Relaxed structures from a DFT study of Pb on Zr's site in ZrO2 (P21/c)

They can include metastable forms and reference structures, such as a clean host or a free molecule. Learned potentials proposed many of the starting structures, and made any amorphous part.

A periodic cell (O96PbZr47), relaxed in r2SCAN:
144
Lattice="-4.2817 -10.4501 -5.2588 4.2817 -10.4501 5.2588 -11.1779 5.2251 5.2588" pbc="T T T"
Zr -3.384 -10.236 -3.749
O -4.99 -9.138 -2.799
O -4.483 -11.808 -2.52
O -4.507 -6.558 -2.538
O -2.632 -14.807 -1.807
O -7.792 -9.584 -1.809
O -2.64 -9.642 -1.829
O -2.634 -4.36 -1.81
Zr -6.052 -10.674 -1.533
Zr -6.08 -5.433 -1.524
Zr -3.815 -13.283 -1.103
Zr -8.972 -8.06 -1.103
Pb -3.8 -8.021 -1.088
O -2.088 -17.422 -0.828
O -7.239 -12.192 -0.819
O -2.075 -12.208 -0.819
O -12.387 -6.968 -0.822
O -7.244 -6.966 -0.815
O -1.991 -6.965 -0.802
O -0.24 -19.633 -0.133
O -5.395 -14.406 -0.116
O -0.237 -14.409 -0.115
O -10.548 -9.184 -0.115
O -5.421 -9.19 -0.097
O -0.235 -9.189 -0.106
O -10.551 -3.956 -0.113
O -0.235 -3.951 -0.116
O -5.401 -3.945 -0.116
O -4.912 -11.717 0.115
O -10.065 -6.49 0.116
O -4.939 -6.453 0.13
O -3.072 -13.933 0.822
O -8.23 -8.704 0.826
O -13.379 -3.48 0.817
O -8.226 -3.482 0.822
O -3.069 -3.484 0.819
O -3.043 -8.714 0.882
Zr -1.349 -18.076 1.088
Zr -6.492 -12.841 1.102
Zr -1.337 -12.847 1.104
Zr -11.638 -7.616 1.104
Zr -6.503 -7.617 1.115
Zr -1.3 -7.615 1.136
Zr -11.648 -2.392 1.107
Zr -6.491 -2.396 1.104
Zr -1.337 -2.395 1.102
Zr -4.26 -15.455 1.522
Zr 0.904 -15.453 1.521
Zr -9.409 -10.232 1.528
Zr -4.254 -10.241 1.54
Zr 0.904 -10.237 1.528
Zr -9.41 -5.002 1.53
Zr -4.247 -4.997 1.537
Zr 0.909 -4.998 1.528
Zr -4.26 0.215 1.531
O -2.525 -16.541 1.806
O -7.675 -11.318 1.811
O -2.521 -11.329 1.819
O -12.819 -6.096 1.806
O -7.678 -6.089 1.814
O -2.515 -6.093 1.813
O -7.671 -0.866 1.807
O -2.53 -0.878 1.809
O -5.835 -14.328 2.514
O -0.677 -14.334 2.513
O -10.983 -9.105 2.516
O -5.834 -9.106 2.518
O -0.671 -9.112 2.527
O -10.984 -3.878 2.519
O -5.829 -3.879 2.518
O -0.675 -3.887 2.513
O -5.834 1.345 2.516
O -5.348 -17.02 2.745
O -10.5 -11.795 2.744
O -5.352 -11.796 2.747
O -0.194 -11.799 2.747
O -10.497 -6.571 2.747
O -10.495 -1.341 2.743
O -5.351 -1.345 2.746
O -5.352 -6.57 2.75
O -0.188 -6.572 2.752
O -8.658 -14.807 3.449
O -3.518 -14.803 3.449
O 1.65 -9.585 3.449
O -8.66 -9.582 3.451
O -3.514 -9.598 3.468
O -8.66 -4.353 3.453
O -3.504 -4.354 3.457
O -8.66 0.867 3.451
Zr -6.924 -15.893 3.732
Zr -12.076 -10.671 3.733
Zr -6.929 -10.669 3.735
Zr -1.774 -10.677 3.739
Zr -12.073 -5.449 3.736
Zr -6.926 -5.442 3.735
Zr -1.772 -5.444 3.734
Zr -12.059 -0.199 3.724
Zr -6.927 -0.22 3.734
Zr -9.841 -13.282 4.152
Zr -4.698 -13.278 4.161
Zr 0.463 -13.286 4.155
Zr -9.841 -8.058 4.157
Zr -4.688 -8.058 4.156
Zr 0.462 -8.065 4.16
Zr -9.845 -2.83 4.159
Zr -4.691 -2.829 4.159
Zr -9.835 2.398 4.154
O -8.109 -12.192 4.441
O -2.96 -12.198 4.443
O 2.196 -12.196 4.438
O -8.107 -6.969 4.438
O -2.954 -6.972 4.436
O -8.107 -1.746 4.438
O -6.265 -9.182 5.143
O -1.12 -9.186 5.147
O -6.265 -3.957 5.143
O -10.94 -11.717 5.371
O -5.787 -11.718 5.375
O -0.633 -11.719 5.375
O -10.934 -6.498 5.378
O -5.782 -6.491 5.374
O -0.633 -6.493 5.375
O -10.916 -1.262 5.385
O -5.784 -1.268 5.375
O -10.939 3.953 5.367
O -9.089 -8.708 6.078
O -3.945 -8.7 6.084
O 1.202 -8.711 6.074
O -9.094 -3.482 6.083
O -3.942 -3.478 6.08
O -9.09 1.747 6.078
Zr -7.355 -7.616 6.357
Zr -2.209 -7.619 6.363
Zr -7.362 -2.394 6.362
Zr -5.12 -10.231 6.782
Zr -5.123 -5.004 6.785
O -8.547 -11.32 7.071
O -8.541 -6.096 7.065
O -3.388 -6.091 7.066
O -8.538 -0.865 7.068
O -6.695 -9.1 7.769
O -6.699 -3.88 7.768
O -6.216 -6.569 8
Zr -7.796 -5.448 8.987

A periodic cell (O96PbZr47, charge -2), relaxed in r2SCAN:
144
Lattice="-4.2817 -10.4501 -5.2588 4.2817 -10.4501 5.2588 -11.1779 5.2251 5.2588" pbc="T T T"
Zr -3.377 -10.252 -3.733
O -5.085 -9.229 -2.911
O -4.639 -6.389 -2.713
O -4.489 -11.836 -2.528
O -2.633 -14.838 -1.793
O -2.632 -9.832 -1.839
O -7.811 -9.597 -1.799
O -2.661 -4.397 -1.786
Zr -6.028 -10.64 -1.522
Zr -6.103 -5.429 -1.538
Zr -3.815 -13.291 -1.101
Zr -8.977 -8.059 -1.108
Pb -3.759 -7.974 -1.125
O -12.365 -7.004 -0.864
O -2.093 -17.421 -0.825
O -2.035 -12.283 -0.848
O -7.231 -12.184 -0.814
O -7.264 -6.989 -0.831
O -1.754 -6.995 -0.778
O -0.222 -19.628 -0.168
O -5.414 -14.41 -0.119
O -0.233 -14.431 -0.108
O -10.56 -9.198 -0.124
O -0.22 -9.21 -0.086
O -10.56 -3.955 -0.105
O -5.413 -3.88 -0.139
O -0.24 -3.947 -0.104
O -5.58 -9.298 0.039
O -4.868 -11.75 0.108
O -10.066 -6.483 0.107
O -5.104 -6.327 0.201
O -3.078 -13.948 0.827
O -13.392 -3.463 0.845
O -8.236 -3.473 0.831
O -3.084 -3.473 0.817
O -8.289 -8.663 0.854
Zr -1.355 -18.072 1.085
Zr -6.482 -12.824 1.094
Zr -1.348 -12.836 1.105
O -3.024 -8.717 1.06
Zr -11.617 -7.633 1.094
Zr -6.502 -7.624 1.112
Zr -1.317 -7.618 1.141
Zr -11.658 -2.388 1.117
Zr -6.493 -2.394 1.09
Zr -1.348 -2.395 1.111
Zr -4.285 -15.459 1.52
Zr 0.875 -15.463 1.52
Zr -9.405 -10.231 1.529
Zr -4.277 -10.212 1.547
Zr 0.903 -10.238 1.534
Zr -9.413 -5.004 1.541
Zr -4.277 -4.979 1.533
Zr 0.923 -5.001 1.534
Zr -4.257 0.213 1.533
O -12.769 -6.109 1.727
O -2.663 -16.612 1.818
O -7.668 -11.299 1.812
O -2.529 -11.336 1.821
O -7.7 -6.088 1.83
O -2.525 -6.062 1.79
O -2.568 -0.914 1.817
O -7.664 -0.843 1.785
O -5.858 -14.319 2.521
O -0.69 -14.27 2.518
O -10.983 -9.115 2.522
O -0.649 -9.12 2.548
O -10.991 -3.874 2.528
O -5.843 -3.873 2.514
O -0.68 -3.897 2.518
O -5.844 1.344 2.511
O -5.851 -9.085 2.585
O -5.379 -17.025 2.744
O -10.48 -11.805 2.727
O -5.362 -11.795 2.747
O -0.183 -11.771 2.749
O -10.474 -6.59 2.74
O -5.359 -1.351 2.74
O -10.483 -1.333 2.732
O -5.36 -6.566 2.777
O -0.203 -6.576 2.753
O -8.668 -14.828 3.464
O -3.543 -14.8 3.453
O -8.672 -9.6 3.477
O -3.563 -9.648 3.541
O 1.667 -9.573 3.452
O -8.672 -4.355 3.465
O -3.518 -4.354 3.476
O -8.674 0.841 3.467
Zr -6.928 -15.891 3.734
Zr -12.063 -10.681 3.728
Zr -6.927 -10.662 3.745
Zr -1.79 -10.67 3.737
Zr -12.073 -5.468 3.715
Zr -6.936 -5.442 3.733
Zr -1.784 -5.444 3.723
Zr -12.038 -0.187 3.737
Zr -6.93 -0.225 3.727
Zr -9.841 -13.28 4.148
Zr 0.457 -13.276 4.143
Zr -4.71 -13.274 4.163
Zr -9.843 -8.059 4.172
Zr -4.703 -8.056 4.169
Zr 0.452 -8.069 4.161
Zr -9.863 -2.818 4.178
Zr -4.681 -2.816 4.161
Zr -9.833 2.401 4.16
O -8.093 -12.211 4.437
O -2.965 -12.21 4.435
O 2.204 -12.194 4.433
O -8.103 -6.977 4.439
O -2.959 -6.987 4.417
O -8.079 -1.774 4.415
O -1.145 -9.175 5.145
O -6.252 -3.956 5.136
O -6.282 -9.186 5.173
O -10.916 -11.734 5.32
O -5.786 -11.714 5.377
O -0.643 -11.696 5.365
O -10.926 -6.514 5.387
O -5.791 -6.487 5.385
O -0.657 -6.492 5.361
O -5.774 -1.263 5.368
O -10.761 -1.246 5.422
O -10.936 3.946 5.37
O -9.098 -8.677 6.102
O -3.97 -8.665 6.119
O 1.177 -8.717 6.062
O -9.075 -3.487 6.086
O -3.949 -3.452 6.097
O -9.084 1.749 6.078
Zr -7.362 -7.613 6.368
Zr -2.215 -7.619 6.36
Zr -7.353 -2.398 6.351
Zr -5.124 -10.228 6.787
Zr -5.12 -5 6.779
O -3.38 -6.062 7.041
O -8.547 -11.305 7.064
O -8.53 -6.082 7.065
O -8.504 -0.86 7.067
O -6.683 -9.079 7.779
O -6.691 -3.878 7.753
O -6.208 -6.56 8.008
Zr -7.788 -5.441 8.991

A periodic cell (O96PbZr47, charge +1, net moment 1 μB), relaxed in HSEsol:
144
Lattice="-4.2413 -10.3586 -5.1965 4.2413 -10.3586 5.1965 -11.0873 5.1793 5.1965" pbc="T T T"
Zr -3.363 -10.151 -3.687
O -4.946 -9.046 -2.749
O -4.448 -11.703 -2.496
O -4.472 -6.493 -2.52
O -2.603 -14.679 -1.786
O -7.719 -9.499 -1.789
O -2.62 -4.35 -1.771
O -2.651 -9.555 -1.725
Zr -6.009 -10.59 -1.53
Zr -6.031 -5.374 -1.512
Zr -3.782 -13.174 -1.089
Zr -8.895 -7.985 -1.088
Pb -3.795 -7.921 -1.103
O -2.062 -17.272 -0.819
O -7.19 -12.09 -0.812
O -2.06 -12.102 -0.808
O -12.29 -6.893 -0.79
O -7.169 -6.909 -0.8
O -2.009 -6.947 -0.733
O -0.237 -19.462 -0.115
O -5.353 -14.287 -0.102
O -0.232 -14.279 -0.108
O -10.451 -9.095 -0.103
O -5.295 -9.114 -0.088
O -0.239 -9.096 -0.084
O -10.461 -3.919 -0.097
O -5.356 -3.912 -0.107
O -0.229 -3.917 -0.106
O -4.897 -11.642 0.095
O -9.979 -6.433 0.111
O -4.879 -6.412 0.117
O -3.049 -13.82 0.803
O -8.14 -8.64 0.81
O -8.149 -3.451 0.8
O -13.277 -3.449 0.83
O -3.044 -3.449 0.811
Zr -1.34 -17.913 1.069
Zr -6.463 -12.75 1.083
Zr -1.33 -12.745 1.079
O -3.03 -8.634 1.119
Zr -11.542 -7.539 1.096
Zr -6.45 -7.546 1.104
Zr -11.556 -2.378 1.1
Zr -6.439 -2.362 1.088
Zr -1.32 -2.379 1.085
Zr -1.239 -7.526 1.16
Zr -4.232 -15.321 1.509
Zr 0.891 -15.319 1.505
Zr -4.279 -10.231 1.512
Zr -9.333 -10.143 1.511
Zr 0.913 -10.146 1.509
Zr -9.338 -4.957 1.515
Zr -4.209 -4.949 1.523
Zr 0.911 -4.944 1.517
Zr -4.226 0.214 1.514
O -2.509 -16.39 1.787
O -2.521 -11.26 1.807
O -7.607 -11.22 1.795
O -12.72 -6.024 1.811
O -7.617 -6.036 1.79
O -2.481 -6.027 1.799
O -7.625 -0.877 1.813
O -2.506 -0.867 1.783
O -5.79 -14.198 2.498
O -0.666 -14.206 2.491
O -10.887 -9.021 2.492
O -5.777 -9.038 2.506
O -0.63 -9.03 2.509
O -10.898 -3.845 2.506
O -5.784 -3.838 2.493
O -0.665 -3.85 2.494
O -5.781 1.336 2.49
O -5.308 -16.867 2.708
O -10.41 -11.693 2.705
O -5.307 -11.68 2.716
O -0.191 -11.695 2.704
O -10.414 -6.506 2.711
O -5.321 -6.499 2.704
O -0.178 -6.507 2.721
O -10.42 -1.331 2.713
O -5.313 -1.326 2.7
O -3.369 -9.359 3.258
O -8.586 -14.674 3.408
O -3.484 -14.65 3.405
O -8.596 -9.498 3.413
O 1.639 -9.515 3.42
O -8.594 -4.311 3.41
O -3.482 -4.311 3.411
O -8.574 0.89 3.387
Zr -6.87 -15.758 3.689
Zr -11.968 -10.573 3.684
Zr -6.894 -10.571 3.7
Zr -1.702 -10.6 3.673
Zr -11.973 -5.394 3.706
Zr -6.882 -5.382 3.688
Zr -1.765 -5.388 3.692
Zr -11.971 -0.207 3.689
Zr -6.872 -0.212 3.689
Zr -9.767 -13.168 4.114
Zr -4.667 -13.159 4.125
Zr 0.465 -13.177 4.113
Zr -9.766 -7.979 4.11
Zr 0.469 -7.995 4.122
Zr -4.683 -7.939 4.108
Zr -9.764 -2.799 4.116
Zr -4.669 -2.803 4.107
Zr -9.758 2.38 4.112
O -8.053 -12.088 4.402
O 2.186 -12.106 4.377
O -2.978 -12 4.408
O -8.039 -6.91 4.386
O -2.957 -6.88 4.399
O -8.048 -1.72 4.396
O -6.214 -9.093 5.09
O -1.104 -9.117 5.086
O -6.223 -3.924 5.093
O -10.852 -11.612 5.301
O -5.757 -11.612 5.311
O -0.627 -11.626 5.295
O -10.85 -6.435 5.306
O -5.736 -6.441 5.3
O -0.641 -6.446 5.305
O -5.741 -1.256 5.303
O -10.835 -1.243 5.316
O -10.85 3.924 5.306
O -3.876 -8.699 5.919
O -9.021 -8.629 6.015
O 1.186 -8.628 6.009
O -3.922 -3.461 6.003
O -9.025 -3.439 6.015
O -9.016 1.739 6.008
Zr -7.304 -7.558 6.285
Zr -2.194 -7.557 6.275
Zr -7.3 -2.37 6.288
Zr -5.088 -10.148 6.708
Zr -5.093 -4.967 6.716
O -8.493 -11.236 7.015
O -3.385 -6.072 6.999
O -8.462 -6.035 6.977
O -8.466 -0.851 6.985
O -6.653 -9.037 7.691
O -6.647 -3.85 7.689
O -6.172 -6.521 7.899
Zr -7.731 -5.399 8.884

A periodic cell (O96PbZr47), relaxed in HSEsol:
144
Lattice="-4.2413 -10.3586 -5.1965 4.2413 -10.3586 5.1965 -11.0873 5.1793 5.1965" pbc="T T T"
Zr -3.355 -10.148 -3.702
O -4.944 -9.056 -2.755
O -4.443 -11.704 -2.499
O -4.461 -6.509 -2.509
O -2.614 -14.686 -1.779
O -2.624 -9.557 -1.798
O -7.73 -9.51 -1.781
O -2.616 -4.332 -1.781
Zr -5.998 -10.578 -1.519
Zr -6.022 -5.385 -1.509
Zr -3.784 -13.164 -1.087
Zr -8.896 -7.987 -1.086
Pb -3.767 -7.951 -1.074
O -2.063 -17.279 -0.825
O -7.17 -12.096 -0.816
O -2.053 -12.107 -0.816
O -12.276 -6.916 -0.818
O -7.176 -6.915 -0.811
O -1.977 -6.914 -0.802
O -0.237 -19.462 -0.124
O -5.348 -14.281 -0.106
O -0.235 -14.283 -0.105
O -10.458 -9.103 -0.105
O -5.367 -9.105 -0.094
O -0.233 -9.108 -0.097
O -10.461 -3.922 -0.103
O -5.353 -3.914 -0.105
O -0.232 -3.917 -0.106
O -4.872 -11.612 0.106
O -9.981 -6.433 0.107
O -4.894 -6.4 0.118
O -3.052 -13.801 0.819
O -8.165 -8.619 0.822
O -13.272 -3.44 0.814
O -8.163 -3.442 0.82
O -3.05 -3.444 0.816
O -3.026 -8.625 0.876
Zr -1.336 -17.92 1.072
Zr -6.436 -12.73 1.085
Zr -1.325 -12.736 1.087
Zr -11.54 -7.55 1.088
Zr -6.446 -7.551 1.097
Zr -1.291 -7.55 1.118
Zr -11.548 -2.373 1.09
Zr -6.436 -2.376 1.087
Zr -1.325 -2.376 1.085
Zr -4.225 -15.321 1.509
Zr 0.894 -15.32 1.508
Zr -4.219 -10.151 1.524
Zr -9.332 -10.144 1.513
Zr 0.893 -10.148 1.514
Zr -9.333 -4.96 1.515
Zr -4.215 -4.957 1.521
Zr 0.898 -4.956 1.513
Zr -4.226 0.211 1.516
O -2.495 -16.386 1.778
O -7.605 -11.21 1.783
O -2.495 -11.22 1.79
O -12.708 -6.031 1.78
O -7.608 -6.027 1.785
O -2.489 -6.029 1.785
O -2.503 -0.861 1.781
O -7.601 -0.848 1.779
O -5.786 -14.203 2.492
O -0.672 -14.21 2.492
O -10.891 -9.024 2.495
O -5.785 -9.026 2.494
O -0.667 -9.031 2.505
O -0.671 -3.851 2.492
O -10.892 -3.844 2.497
O -5.78 -3.845 2.496
O -5.786 1.334 2.495
O -5.306 -16.872 2.704
O -10.415 -11.692 2.704
O -5.31 -11.694 2.706
O -0.196 -11.697 2.706
O -10.413 -6.513 2.707
O -5.31 -6.513 2.709
O -0.189 -6.514 2.712
O -10.41 -1.331 2.702
O -5.309 -1.334 2.705
O -8.593 -14.686 3.415
O -3.496 -14.684 3.415
O -8.595 -9.507 3.417
O -3.493 -9.524 3.433
O 1.627 -9.511 3.415
O -8.596 -4.325 3.419
O -3.483 -4.326 3.423
O -8.595 0.849 3.417
Zr -6.866 -15.752 3.684
Zr -11.976 -10.576 3.686
Zr -6.871 -10.574 3.686
Zr -1.761 -10.582 3.691
Zr -11.974 -5.398 3.688
Zr -6.869 -5.393 3.687
Zr -1.758 -5.395 3.687
Zr -11.96 -0.198 3.679
Zr -6.87 -0.216 3.686
Zr -9.762 -13.164 4.107
Zr -4.662 -13.161 4.114
Zr 0.455 -13.168 4.11
Zr -9.763 -7.985 4.111
Zr -4.653 -7.986 4.109
Zr 0.454 -7.992 4.114
Zr -9.766 -2.804 4.113
Zr -4.655 -2.803 4.113
Zr -9.757 2.378 4.108
O -8.038 -12.095 4.382
O -2.932 -12.102 4.383
O 2.18 -12.099 4.378
O -8.036 -6.917 4.379
O -2.926 -6.921 4.377
O -8.037 -1.74 4.379
O -6.215 -9.102 5.09
O -1.113 -9.106 5.095
O -6.215 -3.923 5.091
O -10.853 -11.614 5.3
O -5.743 -11.615 5.303
O -0.633 -11.616 5.303
O -10.848 -6.44 5.305
O -5.739 -6.434 5.301
O -0.632 -6.436 5.303
O -10.832 -1.25 5.313
O -5.741 -1.256 5.303
O -10.852 3.919 5.295
O -9.023 -8.622 6.013
O -3.923 -8.614 6.018
O 1.181 -8.625 6.01
O -9.029 -3.441 6.018
O -3.92 -3.438 6.015
O -9.024 1.742 6.013
Zr -7.297 -7.552 6.279
Zr -2.194 -7.554 6.284
Zr -7.303 -2.374 6.283
Zr -5.084 -10.143 6.706
Zr -5.086 -4.962 6.707
O -8.473 -11.211 6.98
O -8.469 -6.033 6.974
O -3.359 -6.028 6.976
O -8.466 -0.848 6.978
O -6.644 -9.02 7.685
O -6.648 -3.846 7.684
O -6.171 -6.512 7.897
Zr -7.736 -5.399 8.876

A periodic cell (O96PbZr47, charge -2), relaxed in HSEsol:
144
Lattice="-4.2413 -10.3586 -5.1965 4.2413 -10.3586 5.1965 -11.0873 5.1793 5.1965" pbc="T T T"
Zr -3.348 -10.164 -3.687
O -5.041 -9.15 -2.873
O -4.599 -6.334 -2.688
O -4.45 -11.734 -2.507
O -2.615 -14.717 -1.763
O -2.621 -9.76 -1.805
O -7.75 -9.523 -1.772
O -2.643 -4.374 -1.753
Zr -5.975 -10.546 -1.509
Zr -6.048 -5.381 -1.524
Zr -3.783 -13.172 -1.084
Zr -8.902 -7.987 -1.091
Pb -3.72 -7.904 -1.108
O -12.254 -6.952 -0.859
O -2.068 -17.278 -0.823
O -2.01 -12.186 -0.845
O -7.165 -12.087 -0.811
O -1.715 -6.966 -0.793
O -7.199 -6.935 -0.826
O -0.218 -19.457 -0.157
O -5.367 -14.284 -0.111
O -0.231 -14.304 -0.098
O -10.47 -9.118 -0.114
O -0.215 -9.134 -0.076
O -10.469 -3.92 -0.096
O -0.236 -3.912 -0.095
O -5.365 -3.847 -0.128
O -5.529 -9.217 0.043
O -4.83 -11.646 0.099
O -9.982 -6.425 0.099
O -5.066 -6.269 0.192
O -3.058 -13.816 0.824
O -8.224 -8.579 0.85
O -13.286 -3.421 0.843
O -8.173 -3.432 0.828
O -3.065 -3.432 0.815
Zr -1.342 -17.916 1.07
Zr -6.428 -12.714 1.078
Zr -1.335 -12.727 1.089
O -3.004 -8.628 1.059
Zr -11.518 -7.565 1.078
Zr -6.447 -7.558 1.093
Zr -1.302 -7.555 1.123
Zr -11.558 -2.368 1.101
Zr -6.437 -2.373 1.074
Zr -1.336 -2.375 1.094
Zr -4.253 -15.324 1.506
Zr 0.868 -15.329 1.506
Zr 0.894 -10.15 1.519
Zr -9.328 -10.143 1.514
Zr -4.243 -10.124 1.531
Zr -9.337 -4.961 1.527
Zr 0.912 -4.957 1.52
Zr -4.244 -4.937 1.516
Zr -4.224 0.211 1.517
O -12.654 -6.039 1.7
O -2.638 -16.459 1.792
O -7.601 -11.193 1.785
O -2.504 -11.227 1.792
O -7.632 -6.026 1.804
O -2.495 -5.997 1.755
O -2.543 -0.898 1.79
O -7.595 -0.824 1.758
O -5.81 -14.193 2.499
O -0.684 -14.147 2.497
O -10.89 -9.032 2.5
O -0.644 -9.039 2.524
O -0.675 -3.861 2.497
O -10.899 -3.839 2.507
O -5.795 -3.838 2.493
O -5.796 1.333 2.489
O -5.803 -9.006 2.56
O -5.337 -16.876 2.704
O -10.396 -11.702 2.688
O -5.321 -11.692 2.706
O -0.186 -11.671 2.708
O -10.39 -6.532 2.701
O -5.318 -6.509 2.735
O -0.202 -6.518 2.713
O -10.395 -1.322 2.692
O -5.317 -1.34 2.699
O -8.604 -14.708 3.429
O -3.522 -14.678 3.418
O -8.608 -9.526 3.443
O 1.644 -9.5 3.418
O -8.607 -4.326 3.431
O -3.498 -4.327 3.441
O -8.609 0.826 3.433
O -3.544 -9.575 3.507
Zr -6.871 -15.75 3.687
Zr -11.962 -10.585 3.681
Zr -6.87 -10.567 3.697
Zr -1.777 -10.574 3.688
Zr -11.973 -5.418 3.669
Zr -6.879 -5.393 3.686
Zr -1.77 -5.394 3.674
Zr -11.937 -0.188 3.692
Zr -6.873 -0.222 3.68
Zr -9.762 -13.162 4.102
Zr -4.675 -13.156 4.117
Zr 0.449 -13.159 4.099
Zr -9.764 -7.987 4.126
Zr -4.667 -7.984 4.121
Zr 0.444 -7.995 4.116
Zr -9.785 -2.792 4.131
Zr -4.647 -2.791 4.114
Zr -9.754 2.381 4.114
O -8.022 -12.114 4.379
O -2.938 -12.112 4.376
O 2.189 -12.098 4.372
O -8.032 -6.926 4.381
O -2.93 -6.936 4.357
O -8.011 -1.767 4.356
O -6.232 -9.106 5.119
O -1.138 -9.096 5.092
O -6.203 -3.922 5.084
O -10.828 -11.629 5.251
O -5.743 -11.61 5.305
O -0.642 -11.594 5.293
O -10.839 -6.456 5.315
O -5.747 -6.429 5.312
O -0.657 -6.434 5.29
O -5.731 -1.251 5.296
O -10.849 3.913 5.298
O -10.678 -1.23 5.351
O -9.033 -8.588 6.039
O 1.156 -8.631 5.997
O -9.011 -3.445 6.022
O -3.927 -3.413 6.03
O -9.019 1.747 6.015
O -3.947 -8.578 6.052
Zr -2.2 -7.554 6.281
Zr -7.302 -7.548 6.29
Zr -7.295 -2.377 6.272
Zr -5.087 -10.14 6.709
Zr -5.084 -4.957 6.702
O -8.469 -11.19 6.971
O -8.455 -6.017 6.974
O -3.351 -5.999 6.951
O -8.432 -0.84 6.976
O -6.631 -9 7.695
O -6.64 -3.843 7.669
O -6.162 -6.504 7.904
Zr -7.727 -5.391 8.881
